Relaxed structures from a DFT study of an O vacancy near the interface of SiO2 on Si(001) under 1.5% biaxial tension

They can include metastable forms and reference structures, such as a clean host or a free molecule. Learned potentials proposed many of the starting structures, and made any amorphous part.

A periodic cell (H6O68Si133), relaxed in r2SCAN:
207
Lattice="11.0519 0 0 0 11.0519 0 0.5807 0.1501 29.684" pbc="T T T"
O 2.867 8.308 0.158
O 8.461 2.732 0.255
Si 4.475 4.172 0.642
Si 1.709 7.205 0.605
Si 3.993 9.44 0.623
Si 1.323 1.274 0.706
Si 9.305 9.236 0.714
Si 7.368 1.591 0.76
Si 9.58 3.807 0.842
Si 7.596 7.491 0.751
Si 2.886 5.498 1.842
Si 8.458 5.59 1.944
Si 0.105 8.32 1.943
Si 5.681 8.323 1.909
Si 2.877 0.011 1.96
Si 5.771 2.804 2.037
Si 8.435 11.001 2.057
Si 0.065 2.637 2.151
Si 4.309 6.865 3.237
Si 4.303 1.391 3.293
Si 1.525 4.135 3.284
Si 9.874 6.878 3.338
Si 1.484 9.693 3.323
Si 7.095 4.218 3.367
Si 6.963 9.701 3.364
Si 9.79 1.27 3.477
Si 2.911 2.766 4.643
Si 2.909 8.265 4.597
Si 8.416 8.278 4.638
Si 5.632 0.027 4.712
Si 8.431 2.765 4.707
Si 0.177 5.501 4.686
Si 5.655 5.54 4.681
Si 0.152 10.998 4.771
Si 1.535 1.382 6.028
Si 7.032 1.4 6.046
Si 4.283 4.143 6.015
Si 9.838 4.124 6.035
Si 1.554 6.899 6.006
Si 7.047 6.914 6.021
Si 9.785 9.624 6.05
Si 4.253 9.653 6.003
Si 0.153 2.743 7.389
Si 5.656 2.773 7.377
Si 2.914 5.521 7.375
Si 8.433 5.51 7.352
Si 5.654 8.295 7.362
Si 11.193 8.252 7.359
Si 2.892 11.037 7.364
Si 8.419 11.046 7.378
Si 4.272 1.379 8.696
Si 9.808 1.365 8.739
Si 1.537 4.125 8.722
Si 7.054 4.141 8.72
Si 4.292 6.908 8.732
Si 9.821 6.872 8.704
Si 1.502 9.654 8.707
Si 7.024 9.677 8.723
Si 8.421 8.257 10.02
Si 2.922 2.748 10.071
Si 8.42 2.756 10.083
Si 5.684 5.52 10.071
Si 11.197 5.49 10.053
Si 2.888 8.293 10.065
Si 11.19 11.023 10.076
Si 5.634 11.078 10.053
Si 1.546 1.355 11.41
Si 6.991 1.399 11.424
Si 4.313 4.133 11.423
Si 9.824 4.132 11.424
Si 1.528 6.862 11.395
Si 7.071 6.898 11.416
Si 9.777 9.62 11.378
Si 4.253 9.713 11.405
Si 11.221 2.732 12.727
Si 11.138 8.194 12.704
Si 5.661 8.325 12.677
Si 8.344 10.987 12.675
Si 2.943 5.514 12.756
Si 8.455 5.516 12.792
Si 2.897 11.064 12.832
Si 5.66 2.798 12.852
Si 9.747 1.312 13.92
Si 4.342 6.971 14.049
Si 1.456 9.55 14.008
Si 1.568 4.111 14.084
Si 6.987 9.648 14.097
Si 4.28 1.421 14.238
Si 7.089 4.195 14.206
Si 9.82 6.879 14.189
Si 11.046 10.901 15.23
Si 8.525 2.688 15.387
Si 2.877 8.268 15.378
Si 11.264 5.488 15.49
Si 5.843 5.821 15.481
Si 8.404 8.303 15.478
Si 5.685 11.05 15.513
Si 3.086 3.019 15.571
O 1.068 0.872 15.935
Si 10.287 3.662 16.627
Si 4.285 4.669 16.682
Si 4.096 9.748 16.712
Si 9.536 9.897 16.727
Si 7.402 1.129 16.769
Si 1.882 6.618 16.751
O 2.37 2.626 17.049
Si 0.858 2.018 17.061
Si 7.005 7.222 17.053
O 3.099 5.659 17.286
O 8.491 11.048 17.288
H 3.188 10.672 17.449
Si 10.527 7.443 17.83
O 5.08 3.967 17.919
H 9.873 3.995 18.006
O 10.162 9.031 18.032
O 6.859 1.98 18.057
O 1.076 7.238 18.072
Si 5.504 8.667 18.188
O 0.383 1.228 18.392
O 7.614 4.477 18.641
Si 6.389 3.404 18.67
O 9.643 6.421 18.732
Si 8.041 6.037 18.898
O 6.112 9.973 19.004
O 4.943 7.649 19.358
Si 11.153 1.371 19.977
O 5.926 3.163 20.183
O 9.554 1.263 20.293
O 0.717 2.795 20.402
O 7.809 6.312 20.49
Si 5.845 10.562 20.498
O 4.85 0.783 20.57
O 0.817 0.127 20.745
O 3.335 2.911 20.803
Si 4.821 2.34 21.026
Si 4.749 7.821 20.965
O 1.826 5.093 21.052
O 7.27 11.042 21.062
Si 11.239 9.715 21.157
Si 1.887 3.471 21.288
O 3.213 7.438 21.302
O 5.147 9.354 21.344
Si 8.813 0.29 21.376
O 9.63 9.94 21.429
O 5.68 6.817 21.817
Si 2.477 6.199 22.04
Si 7.149 6.164 21.97
O 7.074 4.609 22.446
O 5.314 2.544 22.557
O 0.865 9.312 22.587
O 8.876 1.023 22.807
O 1.541 3.043 22.804
O 3.592 5.353 22.858
O 1.403 6.787 23.09
O 7.935 7.01 23.108
Si 6.303 3.526 23.389
H 2.019 3.432 23.544
Si 0.733 8.133 23.689
O 10.249 7.811 24.001
O 7.311 2.576 24.23
Si 8.231 1.236 24.262
O 5.409 4.383 24.435
Si 4.019 5.196 24.396
Si 8.796 7.313 24.446
O 7.365 10.952 24.66
O 2.803 4.319 25.034
O 4.181 6.654 25.061
O 1.447 8.6 25.052
O 9.477 1.494 25.268
O 8.922 5.917 25.281
O 8.154 8.502 25.366
O 5.628 8.899 25.443
H 2.909 10.63 25.478
Si 7.056 9.676 25.633
O 0.825 2.734 25.864
Si 4.709 7.742 26.142
Si 2.257 9.492 26.135
Si 2.103 3.623 26.317
Si 10.383 2.271 26.354
O 9.597 3.661 26.712
Si 9.169 5.237 26.731
O 3.412 8.505 26.764
O 3.231 2.691 27.004
O 5.453 4.174 27.13
O 7.043 10.331 27.127
O 5.569 6.875 27.23
O 1.224 10.082 27.249
O 1.673 4.819 27.304
O 10.375 6.08 27.449
O 10.627 1.177 27.543
O 5.458 1.455 27.454
O 7.775 5.372 27.542
Si 4.68 2.856 27.703
Si 6.185 5.476 27.795
Si 6.26 0.233 28.181
Si 11.282 10.901 28.239
Si 0.631 5.575 28.275
O 10.156 9.877 28.826
O 1.453 6.779 28.982
H 7.886 7.397 29.002
O 5.212 10.342 28.99
O 7.34 0.945 29.149
O 4.494 3.172 29.284
O 11.133 4.485 29.327
H 2.445 2.333 29.377
O 5.911 5.395 29.399
O 1.022 0.305 29.571

A periodic cell (H6O68Si133, charge -2), relaxed in r2SCAN:
207
Lattice="11.0519 0 0 0 11.0519 0 0.5807 0.1501 29.684" pbc="T T T"
O 2.854 8.304 0.164
O 8.444 2.733 0.269
Si 1.341 1.261 0.729
Si 4.481 4.167 0.701
Si 1.701 7.204 0.653
Si 3.978 9.432 0.669
Si 7.361 1.594 0.812
Si 7.608 7.502 0.804
Si 9.32 9.243 0.763
Si 9.571 3.791 0.886
Si 2.879 5.495 1.876
Si 5.677 8.33 1.943
Si 8.471 5.592 1.982
Si 0.106 8.327 1.993
Si 2.876 11.059 2.004
Si 5.779 2.813 2.093
Si 8.433 11.003 2.095
Si 0.046 2.597 2.173
Si 4.297 1.403 3.338
Si 1.51 4.119 3.305
Si 4.301 6.874 3.274
Si 7.099 4.238 3.417
Si 9.872 6.886 3.386
Si 1.479 9.702 3.374
Si 6.954 9.712 3.404
Si 9.77 1.273 3.531
Si 2.909 8.276 4.625
Si 5.627 0.044 4.741
Si 2.903 2.78 4.669
Si 8.426 2.785 4.737
Si 0.179 5.499 4.706
Si 5.65 5.562 4.71
Si 8.412 8.294 4.658
Si 0.144 11.009 4.805
Si 4.272 4.167 6.04
Si 1.551 6.91 6.029
Si 4.247 9.671 6.034
Si 1.526 1.403 6.059
Si 7.024 1.425 6.075
Si 9.833 4.14 6.067
Si 7.042 6.943 6.051
Si 9.773 9.64 6.081
Si 0.147 2.769 7.407
Si 5.649 2.804 7.386
Si 2.912 5.547 7.391
Si 8.432 5.536 7.361
Si 5.651 8.325 7.379
Si 11.188 8.27 7.366
Si 2.887 11.061 7.376
Si 8.412 11.074 7.388
Si 4.264 1.414 8.703
Si 1.529 4.158 8.738
Si 7.05 4.175 8.729
Si 9.813 6.903 8.719
Si 1.493 9.682 8.716
Si 7.017 9.713 8.741
Si 9.796 1.398 8.755
Si 4.286 6.942 8.75
Si 5.624 0.068 10.047
Si 8.416 8.296 10.014
Si 2.92 2.787 10.063
Si 8.413 2.798 10.081
Si 11.192 5.529 10.051
Si 5.685 5.558 10.068
Si 2.881 8.333 10.064
Si 11.183 11.057 10.07
Si 1.54 1.401 11.399
Si 6.972 1.449 11.421
Si 4.308 4.176 11.417
Si 9.815 4.181 11.425
Si 1.522 6.903 11.398
Si 7.062 6.946 11.418
Si 9.773 9.658 11.375
Si 4.239 9.766 11.401
Si 8.34 11.038 12.642
Si 11.232 2.795 12.704
Si 2.952 5.566 12.741
Si 11.135 8.243 12.691
Si 5.644 8.377 12.662
Si 2.887 0.067 12.816
Si 5.639 2.843 12.839
Si 8.446 5.57 12.78
Si 9.75 1.37 13.873
Si 1.45 9.609 13.995
Si 1.582 4.174 14.08
Si 4.32 7.039 14.055
Si 6.975 9.71 14.071
Si 4.251 1.483 14.24
Si 7.064 4.25 14.182
Si 9.814 6.93 14.179
Si 11.026 10.959 15.182
Si 8.52 2.75 15.318
Si 2.843 8.328 15.392
Si 8.367 8.36 15.438
Si 11.276 5.529 15.455
Si 5.817 5.864 15.47
Si 5.67 11.108 15.492
Si 3.072 3.081 15.602
O 1.032 0.923 15.934
Si 10.255 3.737 16.583
Si 7.393 1.217 16.694
Si 4.247 4.763 16.709
Si 4.118 9.779 16.715
Si 9.505 9.96 16.667
Si 1.798 6.718 16.8
Si 0.804 2.083 17.037
Si 7.034 7.238 17.034
O 2.323 2.675 17.07
O 8.461 11.122 17.23
O 3.037 5.741 17.302
H 3.24 10.688 17.511
O 6.872 2.114 17.971
O 5.09 4.131 17.97
H 9.842 4.102 17.958
O 10.137 9.181 17.981
O 1.069 7.372 18.139
Si 5.504 8.624 18.173
O 11.342 1.31 18.37
Si 6.414 3.509 18.65
O 7.65 4.578 18.722
O 9.684 6.657 18.838
Si 10.748 7.925 18.829
Si 8.109 6.153 18.925
O 6.155 9.869 19.064
O 4.882 7.596 19.325
Si 11.1 1.118 19.942
O 5.947 3.134 20.144
O 9.509 1.057 20.324
O 0.659 10.719 20.378
O 4.859 0.725 20.527
O 7.82 6.407 20.528
Si 5.793 10.46 20.529
O 0.748 2.39 20.646
O 3.357 2.825 20.762
Si 11.013 9.293 20.811
Si 4.662 7.723 20.926
Si 4.858 2.285 20.969
O 1.729 4.841 21.207
O 9.468 9.65 21.244
O 7.184 10.92 21.208
O 3.152 7.207 21.255
O 4.979 9.279 21.322
Si 1.915 3.212 21.395
Si 8.771 11.109 21.383
O 5.642 6.788 21.809
Si 7.127 6.177 21.973
Si 2.47 5.989 22.089
O 0.727 8.849 22.173
O 7.075 4.604 22.407
O 5.349 2.487 22.501
O 8.998 0.69 22.85
O 1.768 2.753 22.935
O 3.647 5.192 22.865
O 1.457 6.605 23.195
O 7.878 7 23.157
Si 6.357 3.459 23.319
H 2.195 3.255 23.637
Si 0.712 8.005 23.55
O 7.431 2.49 24.045
O 10.253 7.713 24.003
Si 8.302 1.13 24.235
O 5.475 4.246 24.434
Si 4.099 5.088 24.408
Si 8.783 7.276 24.476
O 7.367 10.928 24.723
O 1.457 8.771 24.759
O 4.301 6.574 24.996
O 2.869 4.273 25.094
O 9.525 1.477 25.237
O 8.902 5.879 25.302
O 8.176 8.484 25.398
O 5.637 8.87 25.477
H 2.952 10.652 25.496
Si 7.063 9.648 25.692
O 0.831 2.749 25.897
Si 2.222 9.488 26.008
Si 4.698 7.69 26.11
Si 10.39 2.253 26.363
Si 2.117 3.615 26.376
O 3.319 8.408 26.599
O 9.568 3.625 26.716
Si 9.152 5.205 26.761
O 3.218 2.666 27.079
O 5.425 4.163 27.148
O 1.149 10.013 27.119
O 5.518 6.853 27.249
O 7.039 10.302 27.18
O 1.677 4.832 27.329
O 10.627 1.14 27.527
O 5.463 1.44 27.472
O 7.747 5.358 27.548
O 10.367 6.045 27.459
Si 4.684 2.835 27.754
Si 6.158 5.462 27.829
Si 6.251 0.219 28.233
Si 11.319 10.866 28.206
Si 0.621 5.563 28.319
O 10.21 9.879 28.866
O 1.429 6.772 29.024
O 5.186 10.334 29.015
H 7.892 7.397 29.053
O 7.323 0.943 29.194
O 4.535 3.151 29.329
O 11.115 4.457 29.34
O 1.182 0.3 29.436
O 5.901 5.387 29.425
H 2.475 2.408 29.491

A periodic cell (H6O68Si133), relaxed in r2SCAN:
207
Lattice="11.0519 0 0 0 11.0519 0 0.5807 0.1501 29.684" pbc="T T T"
O 2.845 8.318 0.139
O 8.433 2.75 0.239
Si 4.463 4.178 0.644
Si 1.687 7.216 0.595
Si 3.97 9.449 0.615
Si 1.321 1.268 0.673
Si 7.589 7.511 0.741
Si 9.307 9.256 0.704
Si 7.348 1.606 0.754
Si 9.563 3.812 0.83
Si 2.866 5.508 1.832
Si 8.451 5.609 1.934
Si 0.096 8.34 1.944
Si 5.668 8.339 1.898
Si 2.865 0.026 1.957
Si 5.763 2.825 2.043
Si 8.422 11.019 2.046
Si 0.041 2.623 2.126
Si 4.29 6.885 3.227
Si 4.287 1.415 3.292
Si 1.498 4.141 3.264
Si 9.858 6.902 3.334
Si 1.468 9.719 3.323
Si 7.084 4.247 3.365
Si 6.945 9.723 3.354
Si 9.765 1.291 3.477
Si 2.893 2.794 4.638
Si 2.895 8.292 4.594
Si 8.401 8.307 4.635
Si 5.619 0.055 4.707
Si 8.417 2.796 4.706
Si 0.163 5.521 4.676
Si 5.64 5.571 4.676
Si 0.135 11.027 4.77
Si 1.515 1.418 6.027
Si 7.014 1.435 6.044
Si 4.264 4.179 6.011
Si 9.821 4.158 6.035
Si 1.536 6.929 6.001
Si 7.029 6.95 6.019
Si 4.237 9.686 6.001
Si 9.766 9.659 6.049
Si 8.403 0.036 7.378
Si 5.64 2.815 7.375
Si 11.189 2.785 7.391
Si 2.9 5.563 7.376
Si 8.418 5.551 7.351
Si 5.64 8.335 7.363
Si 11.178 8.29 7.359
Si 2.877 11.077 7.362
Si 4.253 1.427 8.694
Si 9.789 1.413 8.742
Si 1.518 4.173 8.724
Si 7.037 4.189 8.72
Si 9.801 6.919 8.706
Si 4.275 6.954 8.736
Si 1.486 9.7 8.708
Si 7.006 9.724 8.723
Si 8.403 8.31 10.024
Si 5.616 0.077 10.052
Si 2.908 2.802 10.071
Si 8.404 2.812 10.088
Si 11.181 5.545 10.057
Si 5.671 5.572 10.076
Si 2.873 8.346 10.072
Si 11.176 11.077 10.079
Si 1.53 1.418 11.413
Si 6.966 1.458 11.423
Si 4.295 4.192 11.428
Si 9.806 4.196 11.433
Si 1.51 6.918 11.402
Si 7.049 6.959 11.427
Si 9.763 9.675 11.38
Si 4.235 9.775 11.412
Si 11.22 2.811 12.734
Si 11.125 8.256 12.714
Si 5.636 8.388 12.692
Si 8.328 11.052 12.667
Si 2.88 0.081 12.838
Si 2.937 5.582 12.767
Si 8.436 5.584 12.806
Si 5.635 2.854 12.858
Si 9.733 1.388 13.896
Si 1.444 9.621 14.014
Si 1.567 4.192 14.109
Si 4.311 7.048 14.079
Si 6.97 9.722 14.097
Si 7.054 4.263 14.204
Si 9.804 6.946 14.203
Si 4.249 1.493 14.261
Si 11.024 10.98 15.208
Si 8.51 2.768 15.356
Si 2.834 8.341 15.421
Si 11.263 5.544 15.491
Si 5.812 5.88 15.5
Si 8.366 8.379 15.467
Si 5.661 11.119 15.521
Si 3.068 3.093 15.629
O 1.039 0.966 15.909
Si 10.253 3.747 16.62
Si 7.383 1.227 16.728
Si 4.242 4.775 16.739
Si 4.105 9.796 16.741
Si 9.51 9.978 16.701
Si 1.79 6.732 16.835
Si 0.804 2.088 17.055
O 2.322 2.687 17.09
Si 7.031 7.256 17.055
O 8.457 11.135 17.244
O 3.029 5.752 17.314
H 3.217 10.714 17.513
O 6.86 2.124 17.991
O 5.087 4.138 17.983
H 9.839 4.109 17.993
O 10.139 9.188 17.995
O 1.066 7.388 18.162
Si 5.496 8.642 18.194
O 11.33 1.275 18.349
Si 6.41 3.522 18.677
O 7.647 4.589 18.712
O 9.679 6.665 18.833
Si 8.109 6.16 18.939
Si 10.742 7.934 18.862
O 6.146 9.893 19.063
O 4.876 7.605 19.324
Si 11.093 1.119 19.935
O 5.944 3.152 20.164
O 9.5 1.059 20.304
O 0.657 10.727 20.381
O 4.853 0.743 20.525
O 7.807 6.421 20.526
Si 5.784 10.478 20.537
O 0.743 2.409 20.594
O 3.349 2.84 20.75
Si 11.008 9.309 20.833
Si 4.647 7.736 20.93
Si 4.844 2.3 20.98
O 1.717 4.857 21.173
O 3.135 7.223 21.24
O 7.178 10.93 21.207
O 4.968 9.292 21.316
O 9.463 9.665 21.255
Si 1.899 3.229 21.368
Si 8.764 11.126 21.379
O 5.627 6.797 21.804
Si 7.112 6.186 21.973
Si 2.456 5.997 22.067
O 0.729 8.86 22.182
O 7.067 4.615 22.4
O 5.332 2.5 22.512
O 8.993 0.729 22.834
O 3.638 5.198 22.833
O 1.73 2.768 22.903
O 7.865 7.019 23.145
O 1.449 6.602 23.183
Si 6.347 3.475 23.319
Si 0.708 8 23.549
H 2.169 3.258 23.605
O 10.248 7.709 23.995
O 7.419 2.509 24.052
Si 8.289 1.147 24.22
O 5.468 4.276 24.426
Si 4.084 5.105 24.377
Si 8.774 7.284 24.459
O 7.357 10.936 24.691
O 1.45 8.76 24.763
O 4.27 6.591 24.971
O 2.857 4.281 25.06
O 9.506 1.476 25.237
O 8.876 5.881 25.28
O 8.172 8.491 25.385
O 5.63 8.879 25.439
H 2.94 10.665 25.465
Si 7.056 9.653 25.652
O 0.816 2.76 25.867
Si 2.223 9.498 25.988
Si 4.688 7.705 26.075
Si 10.379 2.265 26.34
Si 2.103 3.625 26.333
O 3.325 8.432 26.595
O 9.561 3.635 26.709
Si 9.135 5.212 26.733
O 3.199 2.676 27.05
O 5.412 4.175 27.125
O 1.156 10.029 27.109
O 7.03 10.306 27.147
O 5.514 6.868 27.216
O 1.67 4.844 27.293
O 5.452 1.454 27.435
O 10.347 6.061 27.435
O 10.63 1.165 27.52
O 7.74 5.364 27.542
Si 4.666 2.846 27.71
Si 6.147 5.477 27.788
Si 6.242 0.232 28.178
Si 11.306 10.876 28.17
Si 0.612 5.579 28.265
O 10.185 9.883 28.818
O 1.415 6.792 28.98
H 7.877 7.413 28.991
O 5.177 10.355 28.979
O 7.313 0.949 29.152
O 4.515 3.153 29.296
O 11.122 4.48 29.311
O 1.135 0.281 29.447
H 2.445 2.395 29.41
O 5.88 5.407 29.392

A periodic cell (H6O68Si133), relaxed in r2SCAN:
207
Lattice="11.0519 0 0 0 11.0519 0 0.5807 0.1501 29.684" pbc="T T T"
O 2.861 8.311 0.138
O 8.446 2.745 0.243
Si 4.477 4.184 0.641
Si 1.701 7.213 0.599
Si 3.985 9.443 0.614
Si 1.334 1.26 0.663
Si 7.608 7.505 0.747
Si 9.324 9.252 0.708
Si 7.359 1.601 0.754
Si 9.577 3.804 0.838
Si 2.881 5.505 1.837
Si 8.47 5.602 1.943
Si 5.685 8.334 1.9
Si 2.879 0.02 1.954
Si 5.777 2.825 2.041
Si 0.115 8.337 1.95
Si 8.437 11.015 2.049
Si 0.058 2.61 2.127
Si 4.31 6.879 3.232
Si 4.305 1.409 3.291
Si 1.517 4.13 3.267
Si 9.879 6.895 3.341
Si 1.492 9.713 3.328
Si 7.103 4.237 3.371
Si 6.966 9.715 3.359
Si 9.784 1.281 3.483
Si 2.915 2.787 4.643
Si 2.919 8.287 4.6
Si 8.424 8.3 4.643
Si 5.641 0.049 4.71
Si 8.439 2.788 4.714
Si 0.186 5.513 4.682
Si 5.662 5.564 4.682
Si 0.16 11.02 4.775
Si 1.541 1.41 6.036
Si 4.288 4.17 6.018
Si 9.845 4.15 6.043
Si 1.562 6.92 6.007
Si 7.053 6.94 6.027
Si 4.263 9.679 6.009
Si 7.039 1.424 6.052
Si 9.798 9.649 6.056
Si 0.165 2.78 7.401
Si 5.667 2.807 7.383
Si 8.443 5.542 7.363
Si 2.927 5.556 7.383
Si 0.155 8.279 7.37
Si 5.667 8.327 7.373
Si 2.905 11.069 7.372
Si 8.44 11.079 7.383
Si 4.286 1.417 8.704
Si 1.547 4.169 8.734
Si 7.064 4.177 8.734
Si 4.303 6.944 8.748
Si 9.831 6.906 8.719
Si 1.518 9.69 8.72
Si 7.05 9.708 8.725
Si 9.82 1.407 8.754
Si 5.674 0.069 10.045
Si 8.436 8.292 10.044
Si 2.94 2.799 10.078
Si 8.434 2.802 10.105
Si 11.207 5.534 10.075
Si 5.7 5.561 10.091
Si 2.906 8.339 10.088
Si 11.209 11.069 10.089
Si 1.567 1.415 11.418
Si 7.005 1.442 11.445
Si 4.326 4.18 11.445
Si 1.53 6.915 11.418
Si 9.793 9.671 11.392
Si 4.312 9.764 11.397
Si 9.834 4.181 11.458
Si 7.084 6.932 11.451
Si 11.156 8.271 12.735
Si 5.683 8.372 12.713
Si 8.363 11.035 12.699
Si 2.988 0.099 12.794
Si 11.239 2.783 12.755
Si 2.954 5.569 12.772
Si 5.675 2.845 12.879
Si 8.463 5.56 12.85
Si 9.762 1.355 13.95
Si 1.581 9.638 13.929
Si 1.584 4.178 14.114
Si 4.337 7.027 14.077
Si 7.012 9.703 14.137
Si 9.82 6.954 14.229
Si 4.302 1.499 14.296
Si 7.088 4.212 14.266
Si 11.271 11.049 15.136
Si 2.865 8.337 15.397
Si 8.545 2.691 15.451
Si 11.272 5.539 15.475
Si 5.788 5.837 15.514
Si 8.355 8.33 15.538
Si 5.7 11.093 15.556
Si 3.08 3.104 15.652
O 1.145 1.167 15.79
O 10.787 10.203 16.443
Si 10.267 3.779 16.652
Si 4.098 9.793 16.739
Si 7.428 1.11 16.841
Si 4.192 4.805 16.774
Si 1.74 6.786 16.807
Si 0.843 2.159 17.052
Si 6.957 7.215 17.06
Si 9.416 9.655 17.121
O 2.361 2.748 17.15
O 2.981 5.811 17.34
O 8.441 10.98 17.435
H 3.194 10.729 17.472
O 6.832 2.074 18.028
O 5.053 4.126 17.993
H 9.867 4.159 18.023
O 0.898 7.538 18.021
Si 5.46 8.637 18.209
O 11.351 1.307 18.313
Si 6.372 3.488 18.681
O 7.617 4.549 18.705
Si 10.532 8.042 18.723
O 9.591 6.671 18.813
Si 8.035 6.131 18.931
O 6.117 9.888 19.075
O 4.854 7.607 19.35
Si 11.07 1.158 19.893
O 5.903 3.14 20.173
O 9.473 1.108 20.262
O 0.605 10.75 20.326
O 4.788 0.738 20.522
O 7.746 6.389 20.52
Si 5.75 10.494 20.539
O 0.711 2.44 20.574
O 3.311 2.853 20.768
Si 10.933 9.336 20.757
Si 4.799 2.293 20.988
Si 4.631 7.747 20.956
O 1.687 4.885 21.157
O 9.399 9.715 21.205
O 7.138 11.007 21.182
Si 8.727 0.135 21.345
O 3.114 7.248 21.255
O 4.967 9.301 21.34
Si 1.858 3.257 21.362
O 5.599 6.802 21.836
Si 7.078 6.171 21.981
Si 2.424 6.017 22.063
O 0.657 8.847 22.095
O 7.028 4.599 22.404
O 5.297 2.48 22.519
O 8.971 0.774 22.805
O 3.595 5.203 22.83
O 1.657 2.805 22.897
O 7.856 6.998 23.14
O 1.411 6.63 23.17
Si 6.309 3.46 23.324
Si 0.672 8.037 23.496
H 2.104 3.284 23.603
O 10.22 7.759 23.978
O 7.381 2.503 24.066
Si 8.275 1.154 24.209
O 5.427 4.267 24.422
Si 4.053 5.108 24.369
Si 8.764 7.285 24.45
O 1.434 8.83 24.68
O 7.365 10.923 24.67
O 4.258 6.595 24.956
O 2.827 4.289 25.058
O 9.495 1.487 25.222
O 8.909 5.886 25.27
O 8.143 8.474 25.385
O 5.608 8.893 25.437
H 2.934 10.694 25.454
Si 7.043 9.653 25.643
O 0.805 2.757 25.879
Si 2.199 9.523 25.941
Si 4.662 7.714 26.06
Si 10.362 2.267 26.338
Si 2.092 3.626 26.338
O 3.284 8.438 26.548
O 9.546 3.639 26.711
Si 9.133 5.22 26.73
O 3.198 2.682 27.049
O 5.406 4.182 27.119
O 1.127 10.037 27.066
O 7.028 10.318 27.133
O 5.478 6.878 27.21
O 1.666 4.846 27.298
O 5.453 1.46 27.438
O 10.602 1.161 27.516
O 7.725 5.393 27.511
O 10.341 6.059 27.452
Si 4.666 2.853 27.708
Si 6.134 5.492 27.775
Si 6.246 0.236 28.175
Si 11.301 10.878 28.153
Si 0.611 5.579 28.275
O 10.199 9.879 28.822
O 1.419 6.79 28.989
H 7.9 7.403 28.998
O 5.188 10.351 28.977
O 7.321 0.948 29.151
O 4.524 3.16 29.294
O 11.133 4.475 29.32
O 1.157 0.287 29.411
H 2.465 2.4 29.42
O 5.885 5.416 29.383
